Relaxed structures from a DFT study of NH2 adsorbed on Mo(110) precovered with 5.3 Cl per nm²

They can include metastable forms and reference structures, such as a clean host or a free molecule. Learned potentials proposed many of the starting structures, and made any amorphous part.

A slab (Cl6H2Mo64N), relaxed in rev-vdW-DF2 with the first 32 atoms held:
73
Lattice="10.9074 0 0 -3.6358 10.2836 0 0 0 22.5" pbc="T T F"
Mo 0 0 6
Mo 2.727 0 6
Mo 5.454 0 6
Mo 8.181 0 6
Mo -0.909 2.571 6
Mo 1.818 2.571 6
Mo 4.545 2.571 6
Mo 7.272 2.571 6
Mo -1.818 5.142 6
Mo 0.909 5.142 6
Mo 3.636 5.142 6
Mo 6.363 5.142 6
Mo -2.727 7.713 6
Mo 0 7.713 6
Mo 2.727 7.713 6
Mo 5.454 7.713 6
Mo 0.909 1.285 8.226
Mo 3.636 1.285 8.226
Mo 6.363 1.285 8.226
Mo 9.089 1.285 8.226
Mo 0 3.856 8.226
Mo 2.727 3.856 8.226
Mo 5.454 3.856 8.226
Mo 8.181 3.856 8.226
Mo -0.909 6.427 8.226
Mo 1.818 6.427 8.226
Mo 4.545 6.427 8.226
Mo 7.272 6.427 8.226
Mo -1.818 8.998 8.226
Mo 0.909 8.998 8.226
Mo 3.636 8.998 8.226
Mo 6.363 8.998 8.226
Mo -0.906 2.571 10.449
Mo 9.086 5.142 10.449
Mo 5.469 0 10.458
Mo 8.171 0.017 10.466
Mo 1.807 2.56 10.457
Mo 4.531 2.587 10.478
Mo 7.268 2.604 10.458
Mo 0.913 5.109 10.458
Mo 3.65 5.125 10.478
Mo 6.374 5.152 10.457
Mo -2.719 7.721 10.46
Mo 0.009 7.696 10.466
Mo 2.712 7.713 10.458
Mo 5.445 7.736 10.474
Mo -0.9 10.261 10.473
Mo 7.264 10.275 10.46
Mo 0.979 1.27 12.626
Mo 3.596 1.28 12.578
Mo 6.311 1.274 12.603
Mo 8.989 1.298 12.613
Mo 8.274 3.78 12.627
Mo -0.092 3.932 12.627
Mo -0.807 6.415 12.613
Mo 1.87 6.439 12.603
Mo 4.586 6.433 12.577
Mo 7.202 6.443 12.626
Mo 6.46 8.935 12.646
Mo -1.915 9.061 12.646
Mo 0.933 9.015 12.687
Mo 3.612 8.981 12.688
Mo 2.759 3.828 12.761
Mo 5.422 3.885 12.761
N 4.091 3.856 14.444
Cl -0.681 8.051 14.548
Cl 5.225 9.946 14.548
Cl 4.897 0.569 14.604
Cl 1.033 2.939 14.569
Cl 7.149 4.773 14.569
Cl 3.284 7.144 14.604
H 4.144 3.029 15.048
H 4.037 4.681 15.049

A slab (Cl6H2Mo64N), relaxed in rev-vdW-DF2 with the first 32 atoms held:
73
Lattice="10.9074 0 0 -3.6358 10.2836 0 0 0 22.5" pbc="T T F"
Mo 0 0 6
Mo 2.727 0 6
Mo 5.454 0 6
Mo 8.181 0 6
Mo -0.909 2.571 6
Mo 1.818 2.571 6
Mo 4.545 2.571 6
Mo 7.272 2.571 6
Mo -1.818 5.142 6
Mo 0.909 5.142 6
Mo 3.636 5.142 6
Mo 6.363 5.142 6
Mo -2.727 7.713 6
Mo 0 7.713 6
Mo 2.727 7.713 6
Mo 5.454 7.713 6
Mo 0.909 1.285 8.226
Mo 3.636 1.285 8.226
Mo 6.363 1.285 8.226
Mo 9.089 1.285 8.226
Mo 0 3.856 8.226
Mo 2.727 3.856 8.226
Mo 5.454 3.856 8.226
Mo 8.181 3.856 8.226
Mo -0.909 6.427 8.226
Mo 1.818 6.427 8.226
Mo 4.545 6.427 8.226
Mo 7.272 6.427 8.226
Mo -1.818 8.998 8.226
Mo 0.909 8.998 8.226
Mo 3.636 8.998 8.226
Mo 6.363 8.998 8.226
Mo 9.988 2.583 10.446
Mo 6.383 5.148 10.448
Mo -2.709 7.706 10.407
Mo 10.894 0.009 10.486
Mo 1.831 2.55 10.479
Mo 4.555 2.565 10.465
Mo 7.294 2.565 10.477
Mo 0.912 5.136 10.46
Mo 3.64 5.134 10.478
Mo -1.812 5.157 10.46
Mo 0.013 7.698 10.488
Mo 2.723 7.705 10.472
Mo 5.45 7.718 10.482
Mo -0.905 10.27 10.454
Mo 1.828 10.275 10.473
Mo 4.571 10.272 10.452
Mo 6.346 1.262 12.535
Mo 6.441 8.932 12.539
Mo 0.801 1.378 12.615
Mo 0.092 3.849 12.607
Mo 8.146 3.8 12.638
Mo 2.706 3.884 12.602
Mo 7.31 6.344 12.643
Mo 4.507 6.434 12.588
Mo -1.042 6.502 12.633
Mo -1.761 8.976 12.641
Mo 0.901 9.042 12.603
Mo 3.675 1.187 12.718
Mo 5.509 3.825 12.683
Mo 1.909 6.37 12.72
Mo 3.66 9.012 12.714
Mo 9.128 1.304 12.807
N 8.584 2.682 14.408
Cl 1.934 0.336 14.572
Cl 3.931 3.008 14.557
Cl 0.119 5.471 14.57
Cl 5.829 5.794 14.607
Cl 2.091 8.208 14.596
Cl 5.305 9.734 14.583
H 7.783 2.444 15.004
H 9.363 2.937 15.024

A slab (Cl6H2Mo64N), relaxed in rev-vdW-DF2 with the first 32 atoms held:
73
Lattice="10.9074 0 0 -3.6358 10.2836 0 0 0 22.5" pbc="T T F"
Mo 0 0 6
Mo 2.727 0 6
Mo 5.454 0 6
Mo 8.181 0 6
Mo -0.909 2.571 6
Mo 1.818 2.571 6
Mo 4.545 2.571 6
Mo 7.272 2.571 6
Mo -1.818 5.142 6
Mo 0.909 5.142 6
Mo 3.636 5.142 6
Mo 6.363 5.142 6
Mo -2.727 7.713 6
Mo 0 7.713 6
Mo 2.727 7.713 6
Mo 5.454 7.713 6
Mo 0.909 1.285 8.226
Mo 3.636 1.285 8.226
Mo 6.363 1.285 8.226
Mo 9.089 1.285 8.226
Mo 0 3.856 8.226
Mo 2.727 3.856 8.226
Mo 5.454 3.856 8.226
Mo 8.181 3.856 8.226
Mo -0.909 6.427 8.226
Mo 1.818 6.427 8.226
Mo 4.545 6.427 8.226
Mo 7.272 6.427 8.226
Mo -1.818 8.998 8.226
Mo 0.909 8.998 8.226
Mo 3.636 8.998 8.226
Mo 6.363 8.998 8.226
Mo 7.282 2.581 10.436
Mo 3.639 5.159 10.441
Mo 2.711 7.71 10.442
Mo 5.473 7.735 10.444
Mo 5.443 0.001 10.469
Mo 8.167 0.008 10.469
Mo 10.894 0.012 10.484
Mo -0.913 2.58 10.471
Mo 1.833 2.56 10.501
Mo 4.51 2.564 10.48
Mo -1.816 5.135 10.453
Mo 0.92 5.132 10.466
Mo 6.361 5.151 10.453
Mo -2.717 7.716 10.458
Mo -0.004 7.696 10.456
Mo -0.887 10.261 10.482
Mo 0.961 1.188 12.594
Mo 6.327 1.319 12.601
Mo 8.194 3.82 12.629
Mo -0.085 3.901 12.639
Mo 5.509 3.885 12.571
Mo -0.845 6.367 12.626
Mo 4.496 6.424 12.588
Mo 7.18 6.432 12.617
Mo 1.792 6.46 12.611
Mo 6.441 8.897 12.646
Mo -1.906 9.043 12.644
Mo 3.665 8.993 12.581
Mo 8.983 1.333 12.698
Mo 2.786 3.86 12.74
Mo 0.989 8.955 12.676
Mo 3.612 1.342 12.78
N 3.034 2.59 14.437
Cl 5.109 0.337 14.591
Cl -0.215 2.22 14.557
Cl 6.95 4.735 14.576
Cl 3.077 5.767 14.596
Cl -0.725 8.015 14.556
Cl 5.097 9.736 14.555
H 2.203 2.386 14.999
H 3.802 2.798 15.085

A slab (Cl6H2Mo64N), relaxed in rev-vdW-DF2 with the first 32 atoms held:
73
Lattice="10.9074 0 0 -3.6358 10.2836 0 0 0 22.5" pbc="T T F"
Mo 0 0 6
Mo 2.727 0 6
Mo 5.454 0 6
Mo 8.181 0 6
Mo -0.909 2.571 6
Mo 1.818 2.571 6
Mo 4.545 2.571 6
Mo 7.272 2.571 6
Mo -1.818 5.142 6
Mo 0.909 5.142 6
Mo 3.636 5.142 6
Mo 6.363 5.142 6
Mo -2.727 7.713 6
Mo 0 7.713 6
Mo 2.727 7.713 6
Mo 5.454 7.713 6
Mo 0.909 1.285 8.226
Mo 3.636 1.285 8.226
Mo 6.363 1.285 8.226
Mo 9.089 1.285 8.226
Mo 0 3.856 8.226
Mo 2.727 3.856 8.226
Mo 5.454 3.856 8.226
Mo 8.181 3.856 8.226
Mo -0.909 6.427 8.226
Mo 1.818 6.427 8.226
Mo 4.545 6.427 8.226
Mo 7.272 6.427 8.226
Mo -1.818 8.998 8.226
Mo 0.909 8.998 8.226
Mo 3.636 8.998 8.226
Mo 6.363 8.998 8.226
Mo 8.194 0.015 10.437
Mo -0.901 2.571 10.425
Mo -2.723 7.712 10.448
Mo -0.001 0.016 10.465
Mo 1.825 2.55 10.489
Mo 4.542 2.56 10.481
Mo 7.264 2.588 10.49
Mo -1.796 5.141 10.457
Mo 0.92 5.131 10.458
Mo 3.643 5.122 10.468
Mo 6.382 5.142 10.458
Mo 0.014 7.695 10.48
Mo 2.742 7.704 10.48
Mo 5.453 7.715 10.451
Mo -0.914 10.273 10.47
Mo 1.808 10.278 10.458
Mo 6.34 1.252 12.593
Mo 0.771 1.362 12.64
Mo 0.044 3.837 12.637
Mo 8.201 3.835 12.616
Mo 2.72 3.892 12.601
Mo 4.598 6.41 12.613
Mo 7.363 6.439 12.592
Mo -0.989 6.506 12.626
Mo -1.733 8.982 12.634
Mo 0.878 9.025 12.618
Mo 3.62 8.984 12.59
Mo 6.295 8.971 12.578
Mo 3.727 1.213 12.72
Mo 9.111 1.209 12.667
Mo 1.906 6.333 12.727
Mo 5.505 3.884 12.764
N 6.974 3.965 14.371
Cl 1.932 0.331 14.568
Cl 3.895 3.048 14.588
Cl 0.179 5.48 14.564
Cl 6.074 7.31 14.564
Cl 2.167 8.171 14.554
Cl 7.674 0.87 14.705
H 7.045 3.155 14.998
H 6.929 4.805 14.956
